Relaxed structures from a DFT study of a Ga vacancy near the interface of pseudomorphic Al0.5Ga0.5N on GaN(0001)

They can include metastable forms and reference structures, such as a clean host or a free molecule. Learned potentials proposed many of the starting structures, and made any amorphous part.

A periodic cell (Al40Ga119N160, charge -3), relaxed in r2SCAN:
319
Lattice="12.7344 0 0 0 11.0283 0 0 0 25.6158" pbc="T T T"
N -0.001 1.841 0.728
N 3.18 1.837 0.679
N 6.367 1.839 0.726
N 9.548 1.839 0.682
N 1.586 4.596 0.678
N 4.776 4.602 0.695
N 7.958 4.594 0.681
N 11.143 4.598 0.728
N 3.186 7.354 0.698
N 6.359 7.351 0.65
N 9.552 7.356 0.728
N 12.729 7.354 0.68
N 1.59 10.113 0.725
N 4.771 10.112 0.678
N 7.961 10.112 0.727
N 11.139 10.111 0.681
Ga 1.597 0.924 1.34
Ga 4.768 0.917 1.325
Ga 7.961 0.924 1.34
Ga 11.136 0.918 1.33
Ga 0.005 3.682 1.341
Ga 3.183 3.68 1.311
Ga 6.363 3.685 1.325
Ga 9.543 3.675 1.329
Ga 1.592 6.435 1.313
Ga 4.777 6.437 1.318
Ga 7.945 6.435 1.313
Ga 11.146 6.438 1.341
Ga 3.187 9.188 1.326
Ga 6.359 9.182 1.312
Ga 9.554 9.195 1.342
Ga 12.728 9.189 1.328
N 1.592 0.921 3.299
N 4.771 0.919 3.289
N 7.959 0.921 3.299
N 11.139 0.919 3.293
N 0 3.678 3.3
N 3.181 3.677 3.281
N 6.365 3.679 3.289
N 9.547 3.676 3.293
N 1.589 6.434 3.283
N 4.775 6.436 3.285
N 7.954 6.434 3.283
N 11.143 6.435 3.3
N 3.183 9.191 3.29
N 6.364 9.188 3.281
N 9.552 9.193 3.3
N 12.73 9.191 3.292
Ga 3.183 1.842 3.925
Ga 6.364 1.841 3.922
Ga 9.55 1.839 3.932
Ga 12.733 1.838 3.928
Ga 1.594 4.598 3.924
Ga 4.773 4.598 3.918
Ga 7.955 4.598 3.924
Ga 11.14 4.596 3.927
Ga 0.001 7.353 3.928
Ga 3.183 7.352 3.918
Ga 6.364 7.353 3.922
Ga 9.546 7.352 3.924
Ga 1.591 10.109 3.924
Ga 4.774 10.109 3.923
Ga 7.954 10.108 3.923
Ga 11.142 10.11 3.932
N 3.182 1.839 5.881
N 6.365 1.839 5.879
N 9.55 1.838 5.886
N 12.732 1.838 5.884
N 1.591 4.596 5.881
N 4.773 4.596 5.876
N 7.957 4.596 5.88
N 11.141 4.595 5.883
N -0.001 7.353 5.883
N 3.182 7.352 5.876
N 6.365 7.352 5.878
N 9.549 7.352 5.881
N 1.59 10.109 5.881
N 4.774 10.109 5.879
N 7.956 10.109 5.881
N 11.142 10.11 5.887
Ga 1.591 0.919 6.526
Ga 4.774 0.92 6.521
Ga 7.955 0.919 6.525
Ga 11.141 0.919 6.529
Ga -0.001 3.676 6.525
Ga 3.183 3.677 6.523
Ga 6.364 3.677 6.523
Ga 9.549 3.677 6.525
Ga 1.592 6.434 6.524
Ga 4.773 6.433 6.522
Ga 7.956 6.434 6.523
Ga 11.141 6.434 6.525
Ga -0.001 9.19 6.527
Ga 3.182 9.189 6.523
Ga 6.365 9.19 6.523
Ga 9.548 9.19 6.525
N 1.59 0.918 8.476
N 4.773 0.92 8.468
N 7.957 0.918 8.476
N 11.141 0.917 8.479
N 3.182 3.676 8.47
N 6.364 3.675 8.472
N 9.55 3.674 8.473
N 12.732 3.674 8.476
N 1.591 6.433 8.471
N 4.773 6.432 8.47
N 7.957 6.433 8.47
N 11.141 6.432 8.476
N 3.181 9.189 8.473
N 6.365 9.19 8.471
N 9.549 9.19 8.476
N 12.732 9.19 8.475
Ga 3.184 1.839 9.124
Ga 6.363 1.837 9.126
Ga 9.549 1.838 9.126
Ga 12.733 1.837 9.129
Ga 1.592 4.596 9.122
Ga 4.772 4.596 9.128
Ga 7.957 4.594 9.119
Ga 11.14 4.594 9.127
Ga 0.001 7.351 9.126
Ga 3.183 7.35 9.129
Ga 6.364 7.351 9.125
Ga 9.547 7.351 9.126
Ga 1.59 10.107 9.128
Ga 4.774 10.111 9.121
Ga 7.955 10.107 9.127
Ga 11.142 10.107 9.129
N 3.184 1.838 11.065
N 6.363 1.834 11.069
N 9.552 1.837 11.069
N 12.73 1.835 11.075
N 1.591 4.594 11.059
N 4.771 4.594 11.068
N 7.961 4.592 11.056
N 11.139 4.592 11.073
N 3.18 7.349 11.068
N 9.548 7.35 11.069
N 0 7.352 11.066
N 6.366 7.352 11.062
N 1.586 10.106 11.071
N 4.774 10.114 11.057
N 7.957 10.107 11.07
N 11.143 10.106 11.074
Ga 1.596 0.917 11.724
Ga 4.771 0.917 11.737
Ga 7.955 0.917 11.725
Ga 11.139 0.915 11.732
Ga 0.004 3.678 11.721
Ga 3.181 3.677 11.739
Ga 6.364 3.678 11.724
Ga 9.544 3.675 11.73
Ga 1.593 6.43 11.739
Ga 4.773 6.432 11.744
Ga 7.953 6.428 11.728
Ga 11.143 6.435 11.724
Ga 0.001 9.184 11.738
Ga 3.187 9.188 11.726
Ga 6.359 9.189 11.73
Ga 9.546 9.186 11.727
N 6.409 3.694 13.645
N 3.22 9.219 13.647
N 1.62 0.934 13.661
N 4.743 0.91 13.688
N 7.992 0.934 13.661
N 11.111 0.894 13.688
N 0.026 3.689 13.661
N 3.136 3.657 13.671
N 9.523 3.652 13.683
N 1.553 6.403 13.67
N 7.935 6.401 13.661
N 11.172 6.45 13.661
N 4.808 6.452 13.665
N 6.328 9.187 13.664
N 9.579 9.202 13.666
N 12.705 9.166 13.691
Ga 0.005 1.836 14.294
Al 3.182 1.85 14.292
Al 9.547 1.834 14.28
Ga 6.367 1.854 14.307
Al 1.596 4.598 14.282
Al 7.95 4.595 14.278
Ga 11.143 4.597 14.293
Al 0.011 7.34 14.295
Ga 9.536 7.341 14.313
Al 6.364 7.352 14.322
Ga 1.609 10.099 14.312
Al 4.771 10.108 14.286
Ga 7.946 10.1 14.313
Al 11.141 10.098 14.284
Ga 4.778 4.614 14.37
Ga 3.203 7.346 14.37
N 6.541 7.455 16.104
N 3.119 1.783 16.172
N 9.53 1.825 16.171
N 0.017 1.864 16.248
N 4.807 4.364 16.202
N 1.544 4.571 16.17
N 7.933 4.565 16.166
N 11.17 4.607 16.247
N 12.667 7.319 16.177
N 3.008 7.493 16.202
N 4.736 10.099 16.174
N 11.11 10.088 16.173
N 6.43 1.814 16.252
N 9.613 7.357 16.255
N 1.591 10.161 16.258
N 8.019 10.153 16.253
Al 1.583 0.926 16.815
Ga 4.765 0.919 16.802
Al 7.98 0.914 16.814
Ga 11.134 0.909 16.811
Al 0.008 3.687 16.81
Ga 3.196 3.679 16.801
Al 6.355 3.668 16.802
Ga 9.534 3.679 16.812
Ga 1.618 6.442 16.813
Ga 7.909 6.44 16.808
Al 11.146 6.432 16.814
Ga 0.001 9.165 16.804
Al 3.176 9.177 16.815
Ga 6.352 9.151 16.807
Al 9.549 9.177 16.803
N 1.616 0.936 18.715
N 8.003 0.941 18.715
N 0.033 3.7 18.711
N 6.412 3.684 18.709
N 11.179 6.447 18.715
N 3.209 9.182 18.73
N 9.587 9.206 18.708
N 4.738 0.898 18.778
N 11.11 0.9 18.779
N 3.133 3.644 18.776
N 9.52 3.657 18.781
N 1.58 6.431 18.8
N 7.931 6.409 18.784
N 6.337 9.185 18.784
N 12.697 9.167 18.777
N 4.764 6.474 19.235
Ga 0.008 1.846 19.337
Al 3.176 1.838 19.331
Ga 6.371 1.842 19.33
Al 9.546 1.838 19.338
Al 1.599 4.607 19.331
Ga 4.774 4.608 19.289
Al 7.944 4.596 19.334
Ga 11.149 4.599 19.337
Al 0.005 7.342 19.332
Al 6.353 7.35 19.339
Ga 9.55 7.348 19.331
Al 3.181 7.358 19.327
Ga 1.603 10.104 19.332
Al 4.763 10.094 19.329
Ga 7.96 10.11 19.33
Al 11.137 10.101 19.331
N 3.139 1.806 21.235
N 9.52 1.824 21.239
N 1.551 4.576 21.238
N 7.925 4.574 21.24
N 12.683 7.335 21.236
N 4.737 10.091 21.238
N 11.106 10.094 21.234
N 6.405 1.844 21.308
N 0.025 1.863 21.309
N 4.805 4.539 21.321
N 11.172 4.615 21.311
N 3.131 7.421 21.282
N 6.413 7.383 21.267
N 9.596 7.374 21.308
N 1.606 10.143 21.309
N 8.005 10.142 21.307
Al 4.769 6.444 21.574
Al 1.59 0.926 21.862
Ga 4.765 0.914 21.851
Al 7.967 0.923 21.861
Ga 11.134 0.916 21.859
Al 0.005 3.685 21.862
Ga 3.178 3.666 21.854
Al 6.366 3.67 21.861
Ga 9.539 3.677 21.86
Ga 1.578 6.44 21.853
Ga 7.962 6.435 21.865
Al 11.146 6.44 21.862
Al 3.172 9.199 21.857
Ga 6.369 9.201 21.863
Al 9.555 9.193 21.859
Ga 12.724 9.185 21.854
N 4.807 6.461 23.665
N 1.623 0.944 23.767
N 4.739 0.906 23.827
N 7.998 0.943 23.768
N 11.107 0.9 23.831
N 0.031 3.698 23.767
N 3.139 3.655 23.831
N 6.413 3.694 23.769
N 9.519 3.656 23.832
N 1.549 6.413 23.829
N 7.934 6.41 23.837
N 11.178 6.456 23.768
N 3.216 9.225 23.765
N 6.333 9.187 23.835
N 9.587 9.213 23.766
N 12.697 9.172 23.829
Ga 4.777 4.629 24.319
Ga 3.209 7.345 24.326
Al 6.344 7.344 24.336
Ga 0.004 1.844 24.382
Al 3.18 1.843 24.388
Ga 6.369 1.845 24.378
Al 9.548 1.839 24.392
Al 1.589 4.597 24.385
Al 7.957 4.594 24.39
Ga 11.146 4.601 24.382
Al -0.001 7.352 24.39
Ga 9.553 7.356 24.383
Ga 1.596 10.113 24.378
Al 4.77 10.114 24.386
Ga 7.962 10.114 24.381
Al 11.139 10.108 24.391

A periodic cell (Al40Ga119N160, charge -3), relaxed in r2SCAN:
319
Lattice="12.7344 0 0 0 11.0283 0 0 0 25.6158" pbc="T T T"
N 0 1.838 0.731
N 3.183 1.834 0.683
N 6.373 1.839 0.731
N 9.55 1.838 0.685
N 1.59 4.585 0.683
N 4.779 4.587 0.733
N 7.96 4.594 0.685
N 11.144 4.596 0.73
N 3.188 7.353 0.666
N 6.375 7.355 0.69
N 9.554 7.353 0.733
N 12.726 7.354 0.684
N 1.588 10.114 0.733
N 4.783 10.113 0.689
N 7.965 10.112 0.732
N 11.139 10.109 0.686
Ga 1.598 0.92 1.336
Ga 4.771 0.916 1.324
Ga 7.965 0.922 1.339
Ga 11.139 0.916 1.326
Ga 0.007 3.68 1.336
Ga 3.179 3.671 1.32
Ga 6.372 3.68 1.338
Ga 9.547 3.674 1.326
Ga 1.603 6.438 1.284
Ga 4.766 6.444 1.301
Ga 7.955 6.43 1.327
Ga 11.151 6.437 1.337
Ga 3.189 9.175 1.3
Ga 6.364 9.188 1.325
Ga 9.557 9.192 1.339
Ga 12.73 9.186 1.322
N 1.594 0.921 3.302
N 4.774 0.919 3.295
N 7.962 0.919 3.304
N 11.14 0.917 3.295
N 0.001 3.676 3.301
N 3.182 3.673 3.292
N 6.372 3.676 3.303
N 9.549 3.674 3.295
N 1.592 6.432 3.274
N 4.777 6.435 3.284
N 7.959 6.43 3.296
N 11.144 6.433 3.303
N 3.186 9.189 3.283
N 6.368 9.189 3.295
N 9.553 9.191 3.304
N 12.731 9.189 3.294
Ga 0 1.837 3.921
Ga 3.185 1.839 3.924
Ga 6.366 1.837 3.922
Ga 9.552 1.838 3.927
Ga 1.594 4.6 3.915
Ga 4.774 4.598 3.911
Ga 7.96 4.595 3.927
Ga 11.143 4.594 3.922
Ga 0.007 7.35 3.916
Ga 6.364 7.35 3.917
Ga 3.183 7.351 3.905
Ga 9.551 7.351 3.923
Ga 1.595 10.105 3.911
Ga 4.772 10.107 3.916
Ga 7.958 10.108 3.923
Ga 11.145 10.108 3.926
N -0.001 1.837 5.884
N 3.184 1.837 5.885
N 6.367 1.837 5.884
N 9.551 1.837 5.887
N 1.591 4.595 5.879
N 4.775 4.594 5.878
N 7.96 4.594 5.887
N 11.142 4.593 5.884
N 0.001 7.35 5.88
N 3.183 7.351 5.874
N 6.367 7.35 5.881
N 9.55 7.351 5.885
N 1.592 10.107 5.877
N 4.775 10.108 5.88
N 7.959 10.108 5.885
N 11.143 10.109 5.887
Ga 1.591 0.916 6.515
Ga 4.775 0.917 6.516
Ga 7.958 0.918 6.52
Ga 11.143 0.918 6.52
Ga 0.001 3.675 6.517
Ga 3.183 3.677 6.513
Ga 6.365 3.675 6.517
Ga 9.551 3.675 6.521
Ga 1.593 6.433 6.513
Ga 4.773 6.432 6.512
Ga 7.958 6.433 6.517
Ga 11.143 6.432 6.517
Ga 0.002 9.188 6.514
Ga 3.183 9.187 6.512
Ga 6.366 9.188 6.514
Ga 9.55 9.189 6.519
N 1.59 0.917 8.472
N 4.775 0.917 8.469
N 7.958 0.918 8.476
N 11.141 0.918 8.474
N 3.182 3.675 8.468
N 6.365 3.674 8.473
N 9.55 3.674 8.474
N 12.733 3.674 8.473
N 1.591 6.431 8.467
N 4.774 6.431 8.469
N 7.958 6.431 8.471
N 11.141 6.431 8.473
N -0.001 9.188 8.469
N 3.182 9.188 8.469
N 6.366 9.189 8.469
N 9.549 9.188 8.475
Ga 3.183 1.837 9.111
Ga 6.364 1.836 9.117
Ga 9.551 1.837 9.118
Ga 12.733 1.836 9.117
Ga 1.592 4.595 9.112
Ga 4.772 4.593 9.115
Ga 7.958 4.594 9.115
Ga 11.141 4.593 9.118
Ga 3.181 7.35 9.113
Ga 9.549 7.35 9.117
Ga 0.001 7.351 9.112
Ga 6.366 7.351 9.112
Ga 1.59 10.106 9.114
Ga 4.774 10.108 9.111
Ga 7.956 10.107 9.116
Ga 11.143 10.108 9.114
N 3.184 1.836 11.056
N 6.363 1.835 11.067
N 9.551 1.838 11.066
N 12.73 1.835 11.067
N 1.592 4.594 11.058
N 4.771 4.591 11.064
N 7.96 4.594 11.062
N 11.138 4.591 11.068
N 3.179 7.348 11.06
N 9.547 7.349 11.067
N 0 7.35 11.058
N 6.367 7.35 11.057
N 1.587 10.105 11.063
N 4.775 10.109 11.057
N 7.956 10.107 11.066
N 11.142 10.109 11.061
Ga 1.593 0.917 11.71
Ga 4.77 0.916 11.72
Ga 7.957 0.918 11.713
Ga 11.14 0.916 11.724
Ga 0.001 3.675 11.712
Ga 3.179 3.671 11.72
Ga 6.366 3.675 11.712
Ga 9.547 3.675 11.726
Ga 1.59 6.43 11.723
Ga 4.772 6.432 11.711
Ga 7.954 6.43 11.721
Ga 11.143 6.432 11.712
Ga 3.183 9.186 11.71
Ga 6.363 9.187 11.716
Ga 9.55 9.189 11.711
Ga 12.731 9.186 11.719
N 1.622 0.936 13.647
N 6.399 3.692 13.65
N 4.804 6.449 13.643
N 11.171 6.449 13.65
N 3.213 9.205 13.643
N 4.742 0.9 13.67
N 7.989 0.936 13.654
N 11.109 0.899 13.677
N 0.028 3.692 13.65
N 3.149 3.651 13.667
N 9.517 3.658 13.681
N 1.558 6.412 13.668
N 7.926 6.412 13.672
N 6.336 9.171 13.663
N 9.58 9.207 13.652
N 12.698 9.169 13.665
Ga 0.005 1.837 14.295
Al 3.181 1.833 14.282
Ga 6.362 1.839 14.298
Al 9.548 1.837 14.278
Al 1.593 4.595 14.282
Ga 4.77 4.595 14.293
Al 7.953 4.596 14.282
Ga 11.146 4.597 14.296
Al 0.003 7.35 14.28
Ga 3.182 7.35 14.314
Ga 9.55 7.35 14.296
Al 6.361 7.351 14.273
Ga 1.593 10.104 14.292
Al 4.772 10.104 14.273
Ga 7.955 10.106 14.293
Al 11.143 10.105 14.277
N 1.561 4.561 16.148
N 6.337 7.342 16.14
N 12.694 7.338 16.146
N 4.753 10.086 16.14
N 3.149 1.803 16.163
N 9.516 1.822 16.163
N 0.028 1.851 16.235
N 6.396 1.854 16.238
N 4.796 4.598 16.218
N 7.92 4.58 16.165
N 11.173 4.614 16.241
N 3.213 7.367 16.234
N 9.576 7.369 16.236
N 1.607 10.122 16.216
N 7.99 10.128 16.235
N 11.103 10.091 16.159
Al 1.599 0.903 16.832
Ga 4.761 0.892 16.839
Al 7.959 0.922 16.817
Ga 11.136 0.911 16.822
Al 0.017 3.683 16.827
Ga 3.171 3.669 16.827
Al 6.358 3.685 16.832
Ga 9.538 3.679 16.826
Ga 7.929 6.438 16.839
Al 11.158 6.445 16.825
Ga 6.345 9.177 16.824
Al 9.554 9.192 16.815
Ga 12.732 9.175 16.823
Ga 1.601 6.434 16.906
Al 4.771 6.437 16.872
Al 3.189 9.183 16.871
N 4.987 6.352 18.649
N 3.224 9.415 18.648
N 8.004 0.932 18.704
N 1.6 0.957 18.712
N 0.006 3.654 18.709
N 6.423 3.67 18.711
N 1.371 6.3 18.735
N 11.137 6.464 18.708
N 9.583 9.215 18.703
N 4.774 0.926 18.786
N 11.096 0.889 18.774
N 3.147 3.641 18.772
N 9.517 3.657 18.778
N 7.957 6.426 18.785
N 6.344 9.176 18.773
N 12.688 9.172 18.77
Ga 0 1.831 19.344
Al 3.177 1.826 19.334
Ga 6.382 1.849 19.344
Al 9.545 1.835 19.339
Al 1.577 4.609 19.327
Ga 4.766 4.648 19.329
Al 7.942 4.603 19.335
Ga 11.162 4.613 19.33
Al 0.015 7.328 19.328
Al 6.327 7.33 19.335
Ga 9.554 7.359 19.347
Ga 1.639 10.073 19.331
Al 4.74 10.091 19.335
Ga 7.958 10.106 19.34
Al 11.142 10.097 19.34
N 3.147 1.811 21.239
N 9.515 1.818 21.238
N 1.549 4.552 21.235
N 7.925 4.577 21.238
N 6.342 7.334 21.245
N 12.681 7.335 21.235
N 4.75 10.096 21.245
N 11.103 10.088 21.239
N 0.021 1.851 21.316
N 6.408 1.854 21.317
N 4.809 4.598 21.312
N 11.171 4.615 21.307
N 9.581 7.375 21.318
N 1.612 10.132 21.313
N 7.993 10.128 21.311
N 3.214 7.368 21.629
Ga 3.174 3.676 21.849
Ga 1.611 6.44 21.793
Al 4.756 6.442 21.844
Al 3.185 9.168 21.844
Al 1.594 0.913 21.859
Ga 4.768 0.908 21.857
Al 7.963 0.918 21.867
Ga 11.134 0.909 21.863
Al 0.006 3.679 21.861
Al 6.365 3.68 21.86
Ga 9.542 3.676 21.857
Ga 7.943 6.435 21.861
Al 11.151 6.44 21.863
Ga 0.003 9.176 21.853
Ga 6.347 9.178 21.858
Al 9.554 9.192 21.867
N 4.749 0.912 23.835
N 8.001 0.936 23.772
N 11.105 0.895 23.835
N 1.622 0.95 23.769
N 0.027 3.69 23.769
N 3.15 3.655 23.832
N 6.415 3.69 23.769
N 9.518 3.653 23.831
N 1.516 6.388 23.84
N 4.866 6.423 23.789
N 7.938 6.412 23.837
N 11.171 6.452 23.77
N 6.336 9.171 23.838
N 9.588 9.211 23.773
N 12.698 9.171 23.834
N 3.221 9.273 23.789
Ga 3.188 7.354 24.201
Ga 0.004 1.841 24.378
Al 3.182 1.841 24.385
Ga 6.376 1.843 24.379
Al 9.55 1.836 24.392
Al 1.585 4.598 24.382
Ga 4.786 4.595 24.377
Al 7.959 4.594 24.389
Ga 11.149 4.599 24.378
Al 0.002 7.344 24.384
Al 6.373 7.346 24.394
Ga 9.558 7.353 24.381
Ga 1.599 10.118 24.378
Al 4.774 10.118 24.393
Ga 7.962 10.108 24.382
Al 11.144 10.104 24.391

A periodic cell (Al40Ga119N160, charge -2, net moment 1 μB), relaxed in r2SCAN:
319
Lattice="12.7344 0 0 0 11.0283 0 0 0 25.6158" pbc="T T T"
N 0 1.838 0.732
N 3.182 1.834 0.687
N 6.372 1.839 0.736
N 9.55 1.838 0.688
N 1.589 4.588 0.685
N 4.778 4.589 0.74
N 7.959 4.594 0.69
N 11.144 4.596 0.732
N 3.187 7.353 0.692
N 6.374 7.354 0.697
N 9.554 7.354 0.736
N 12.728 7.353 0.685
N 1.589 10.112 0.733
N 4.78 10.112 0.692
N 7.964 10.112 0.736
N 11.139 10.109 0.687
Ga 1.597 0.919 1.343
Ga 4.77 0.916 1.333
Ga 7.965 0.922 1.348
Ga 11.139 0.915 1.332
Ga 0.007 3.679 1.343
Ga 3.177 3.671 1.33
Ga 6.372 3.679 1.349
Ga 9.547 3.674 1.334
Ga 1.597 6.435 1.304
Ga 4.771 6.441 1.323
Ga 7.956 6.431 1.337
Ga 11.151 6.437 1.344
Ga 3.188 9.182 1.32
Ga 6.363 9.189 1.335
Ga 9.557 9.193 1.347
Ga 12.73 9.186 1.328
N 1.593 0.92 3.306
N 4.773 0.919 3.3
N 7.961 0.92 3.308
N 11.14 0.917 3.299
N 0 3.676 3.305
N 3.181 3.674 3.298
N 6.37 3.676 3.309
N 9.549 3.674 3.3
N 1.59 6.432 3.284
N 4.776 6.435 3.296
N 7.958 6.431 3.302
N 11.144 6.433 3.306
N 3.185 9.19 3.294
N 6.366 9.19 3.301
N 9.552 9.191 3.308
N 12.731 9.189 3.297
Ga -0.001 1.837 3.927
Ga 3.183 1.839 3.931
Ga 6.365 1.837 3.93
Ga 9.552 1.838 3.933
Ga 1.592 4.599 3.924
Ga 4.773 4.597 3.922
Ga 7.96 4.595 3.934
Ga 11.142 4.594 3.928
Ga 0.004 7.351 3.925
Ga 3.182 7.351 3.917
Ga 6.365 7.351 3.927
Ga 9.551 7.351 3.929
Ga 1.593 10.106 3.92
Ga 4.773 10.108 3.926
Ga 7.958 10.108 3.93
Ga 11.144 10.109 3.932
N 3.182 1.838 5.891
N 6.366 1.837 5.891
N 9.55 1.838 5.893
N 12.732 1.837 5.888
N 1.59 4.595 5.887
N 4.774 4.595 5.886
N 7.958 4.594 5.893
N 11.141 4.594 5.889
N -0.001 7.351 5.887
N 3.182 7.351 5.883
N 6.366 7.351 5.889
N 9.549 7.352 5.89
N 1.591 10.108 5.884
N 4.774 10.108 5.888
N 7.958 10.109 5.891
N 11.142 10.109 5.891
Ga 1.59 0.917 6.52
Ga 4.774 0.918 6.522
Ga 7.957 0.918 6.525
Ga 11.142 0.919 6.524
Ga -0.001 3.676 6.521
Ga 3.182 3.677 6.52
Ga 6.364 3.676 6.523
Ga 9.55 3.676 6.525
Ga 1.591 6.433 6.519
Ga 4.772 6.433 6.52
Ga 7.957 6.433 6.523
Ga 11.142 6.433 6.522
Ga 0 9.189 6.52
Ga 3.181 9.188 6.519
Ga 6.365 9.189 6.521
Ga 9.549 9.19 6.524
N 1.588 0.918 8.477
N 4.773 0.918 8.476
N 7.957 0.919 8.482
N 11.14 0.919 8.479
N 3.181 3.676 8.475
N 6.364 3.675 8.48
N 9.548 3.675 8.48
N 12.731 3.675 8.479
N 1.589 6.432 8.474
N 4.772 6.432 8.477
N 7.957 6.432 8.478
N 11.139 6.432 8.479
N 3.18 9.189 8.476
N 6.365 9.189 8.477
N 9.548 9.189 8.48
N 12.732 9.189 8.475
Ga 3.182 1.838 9.114
Ga 6.363 1.837 9.119
Ga 9.55 1.838 9.119
Ga 12.731 1.837 9.119
Ga 1.59 4.595 9.115
Ga 4.771 4.594 9.118
Ga 7.957 4.595 9.117
Ga 11.139 4.594 9.119
Ga -0.001 7.352 9.114
Ga 3.179 7.351 9.116
Ga 6.365 7.352 9.115
Ga 9.547 7.351 9.119
Ga 1.588 10.107 9.117
Ga 4.773 10.109 9.114
Ga 7.955 10.108 9.119
Ga 11.141 10.109 9.116
N 3.182 1.838 11.062
N 6.362 1.836 11.072
N 9.549 1.839 11.07
N 12.728 1.836 11.071
N 1.59 4.595 11.064
N 4.769 4.593 11.072
N 7.958 4.595 11.068
N 11.136 4.593 11.072
N 3.177 7.349 11.067
N 6.365 7.352 11.065
N 9.545 7.35 11.072
N 12.732 7.352 11.063
N 1.585 10.107 11.068
N 4.774 10.11 11.063
N 7.954 10.108 11.072
N 11.14 10.111 11.065
Ga 1.59 0.918 11.709
Ga 4.769 0.918 11.719
Ga 7.956 0.92 11.712
Ga 11.138 0.917 11.723
Ga 3.177 3.672 11.719
Ga 6.365 3.676 11.711
Ga 9.546 3.675 11.724
Ga 12.732 3.676 11.71
Ga 1.586 6.431 11.72
Ga 4.77 6.434 11.71
Ga 7.953 6.431 11.72
Ga 11.141 6.433 11.71
Ga 3.18 9.189 11.708
Ga 6.362 9.189 11.716
Ga 9.549 9.191 11.71
Ga 12.729 9.188 11.718
N 3.211 9.207 13.647
N 1.62 0.938 13.65
N 4.74 0.902 13.674
N 7.987 0.938 13.658
N 11.107 0.901 13.68
N 0.026 3.693 13.653
N 3.148 3.653 13.673
N 6.396 3.694 13.655
N 9.515 3.659 13.683
N 1.555 6.413 13.671
N 7.924 6.414 13.678
N 11.168 6.45 13.652
N 4.801 6.452 13.653
N 6.335 9.172 13.669
N 9.578 9.209 13.655
N 12.696 9.171 13.669
Ga 0.002 1.838 14.291
Al 3.178 1.834 14.278
Ga 6.361 1.838 14.291
Al 9.548 1.838 14.276
Al 1.588 4.595 14.277
Ga 4.768 4.594 14.281
Al 7.953 4.596 14.276
Ga 11.144 4.597 14.292
Ga 3.172 7.354 14.299
Al 6.362 7.354 14.265
Ga 9.55 7.353 14.289
Al 12.732 7.352 14.275
Ga 1.588 10.107 14.287
Al 4.771 10.107 14.268
Ga 7.955 10.109 14.288
Al 11.141 10.107 14.274
N 1.557 4.561 16.147
N 6.33 7.339 16.148
N 12.689 7.339 16.146
N 4.753 10.09 16.14
N 3.147 1.808 16.164
N 9.514 1.823 16.164
N 0.025 1.851 16.236
N 6.393 1.859 16.239
N 4.795 4.608 16.224
N 7.918 4.581 16.165
N 11.169 4.614 16.241
N 3.202 7.37 16.234
N 9.573 7.371 16.236
N 1.607 10.123 16.217
N 7.986 10.13 16.238
N 11.101 10.091 16.16
Al 1.594 0.905 16.827
Ga 4.759 0.898 16.832
Al 7.958 0.927 16.812
Ga 11.134 0.912 16.819
Al 0.01 3.679 16.823
Ga 3.161 3.668 16.819
Al 6.359 3.685 16.816
Ga 9.539 3.678 16.821
Al 4.755 6.446 16.786
Ga 7.938 6.438 16.821
Al 11.153 6.444 16.821
Ga 6.346 9.189 16.818
Al 9.553 9.195 16.812
Ga 12.729 9.177 16.82
Ga 1.581 6.429 16.891
Al 3.187 9.193 16.857
N 5.009 6.34 18.636
N 3.24 9.397 18.644
N 1.603 0.946 18.71
N 7.995 0.948 18.702
N 0.002 3.651 18.708
N 6.4 3.704 18.705
N 1.381 6.3 18.728
N 11.131 6.462 18.706
N 9.578 9.217 18.703
N 4.769 0.934 18.782
N 11.093 0.889 18.773
N 3.139 3.643 18.771
N 9.507 3.662 18.775
N 7.922 6.427 18.776
N 6.343 9.188 18.773
N 12.691 9.169 18.769
Ga -0.001 1.825 19.346
Al 3.168 1.821 19.338
Al 9.545 1.839 19.341
Ga 6.375 1.855 19.348
Al 1.562 4.606 19.331
Al 7.944 4.605 19.343
Ga 11.157 4.609 19.334
Al 0.016 7.328 19.33
Ga 9.552 7.364 19.348
Ga 1.641 10.062 19.333
Al 4.744 10.106 19.34
Ga 7.964 10.123 19.344
Al 11.143 10.098 19.341
Ga 4.744 4.585 19.367
Al 6.37 7.386 19.372
N 3.147 1.813 21.238
N 9.514 1.819 21.237
N 1.548 4.554 21.236
N 7.922 4.579 21.239
N 12.687 7.332 21.235
N 4.751 10.1 21.244
N 11.103 10.087 21.238
N 0.022 1.849 21.315
N 6.406 1.861 21.313
N 4.807 4.602 21.317
N 11.169 4.614 21.305
N 6.34 7.338 21.252
N 9.577 7.374 21.314
N 1.618 10.126 21.31
N 7.992 10.131 21.311
N 3.231 7.361 21.536
Ga 1.623 6.445 21.798
Al 3.19 9.157 21.842
Al 1.594 0.909 21.863
Ga 4.764 0.912 21.865
Al 7.963 0.923 21.872
Ga 11.134 0.908 21.867
Al 0.005 3.677 21.866
Ga 3.163 3.673 21.865
Al 6.369 3.681 21.875
Ga 9.543 3.675 21.864
Al 4.756 6.445 21.873
Ga 7.948 6.434 21.876
Al 11.154 6.439 21.865
Ga 0.003 9.175 21.857
Ga 6.348 9.191 21.874
Al 9.555 9.194 21.872
N 1.625 0.946 23.769
N 4.747 0.908 23.837
N 7.998 0.938 23.773
N 11.105 0.896 23.835
N 0.029 3.691 23.77
N 3.15 3.655 23.837
N 6.412 3.692 23.774
N 9.516 3.655 23.833
N 1.532 6.397 23.834
N 4.854 6.429 23.798
N 7.935 6.413 23.841
N 11.173 6.453 23.769
N 3.222 9.25 23.783
N 6.336 9.171 23.842
N 9.587 9.211 23.773
N 12.698 9.17 23.833
Ga 3.188 7.353 24.28
Ga 0.005 1.84 24.385
Al 3.18 1.838 24.395
Ga 6.374 1.841 24.39
Al 9.55 1.836 24.399
Al 1.585 4.6 24.388
Ga 4.784 4.594 24.393
Al 7.958 4.594 24.401
Ga 11.149 4.599 24.385
Al 0.004 7.345 24.387
Al 6.372 7.347 24.407
Ga 9.561 7.354 24.39
Ga 1.6 10.113 24.382
Al 4.771 10.114 24.399
Ga 7.964 10.111 24.391
Al 11.145 10.104 24.396
